Relaxed structures: GaAs0.4375Sb0.5625/GaAs0.625Sb0.375 on InP(001)

Each layer is strained to the substrate's lattice, and an alloy is one quasirandom cell.

A superlattice of the two layers (As26Ga48Sb22), relaxed in r2SCAN:
96
Lattice="8.3226 0 0 0 8.3226 0 0 0 35.0736" pbc="T T T"
Ga 0.064 0.008 0.634
Ga 8.317 4.16 0.56
Ga 4.076 0.111 0.733
Ga 4.172 4.039 0.66
As 2.04 0.048 2.132
Sb 2.051 4.136 2.146
Sb 6.264 0.035 2.201
Sb 6.277 4.123 2.201
Ga 2.076 6.351 3.546
Ga 1.983 1.996 3.663
Ga 6.237 6.242 3.719
Ga 6.363 2.076 3.83
As 0.072 2.059 5.217
Sb 4.115 2.062 5.215
Sb 0.058 6.256 5.201
Sb 4.095 6.262 5.21
Ga 0.099 0.098 6.696
Ga 0.114 4.055 6.669
Ga 4.051 0.002 6.806
Ga 4.037 4.159 6.773
As 2.04 0.027 8.21
Sb 6.271 0.029 8.2
As 2.041 4.131 8.205
Sb 6.268 4.131 8.197
Ga 1.988 6.241 9.546
Ga 2.068 2.079 9.633
Ga 6.362 6.254 9.719
Ga 6.241 2.065 9.81
As 0.046 2.068 11.092
As 4.106 2.058 11.092
As 0.066 6.26 11.093
Sb 4.123 6.255 11.101
Ga 0.034 4.16 12.423
Ga 0.102 0.009 12.507
Ga 4.138 4.044 12.521
Ga 4.046 0.109 12.606
Sb 6.267 0.036 14.025
Sb 6.278 4.123 14.013
As 2.042 0.049 14.052
Sb 2.052 4.137 14.06
Ga 6.238 6.238 15.536
Ga 2.078 6.35 15.467
Ga 1.973 1.999 15.583
Ga 6.36 2.081 15.651
As 0.02 2.063 17.093
Sb 4.152 2.067 17.078
Sb 0.015 6.25 17.069
Sb 4.142 6.256 17.079
Ga 8.32 0.091 18.557
Ga 0.022 4.06 18.55
Ga 4.142 4.156 18.644
Ga 4.167 0.004 18.659
As 2.05 0.026 19.96
As 6.276 0.026 19.962
As 2.051 4.13 20
As 6.273 4.132 19.961
Ga 1.981 6.261 21.301
Ga 6.344 6.254 21.292
Ga 2.072 2.056 21.387
Ga 6.252 2.064 21.376
As 4.164 2.037 22.748
As 8.321 2.053 22.753
Sb 4.165 6.263 22.766
As 8.322 6.276 22.75
Ga 0 4.162 24.043
Ga 4.163 4.036 24.145
Ga 8.321 0.011 24.197
Ga 4.164 0.104 24.292
As 2.05 0.044 25.639
As 6.274 0.044 25.64
Sb 2.048 4.133 25.646
Sb 6.276 4.133 25.648
Ga 2.079 6.351 27.053
Ga 6.243 6.352 27.051
Ga 1.971 1.988 27.168
Ga 6.353 1.985 27.167
Sb 4.164 2.042 28.632
As 8.321 2.035 28.642
Sb 4.163 6.28 28.63
Sb 8.321 6.269 28.622
Ga 0.002 0.089 30.134
Ga 8.318 4.054 30.075
Ga 4.16 0.003 30.239
Ga 4.167 4.156 30.169
As 2.049 0.026 31.54
As 6.275 0.026 31.535
As 2.05 4.13 31.491
As 6.273 4.132 31.523
Ga 1.983 6.231 32.835
Ga 2.071 2.087 32.922
Ga 6.249 2.066 32.939
Ga 6.344 6.253 32.858
As 0.009 2.072 34.302
As 4.149 2.062 34.297
Sb 4.153 6.248 34.318
As 0.013 6.254 34.299
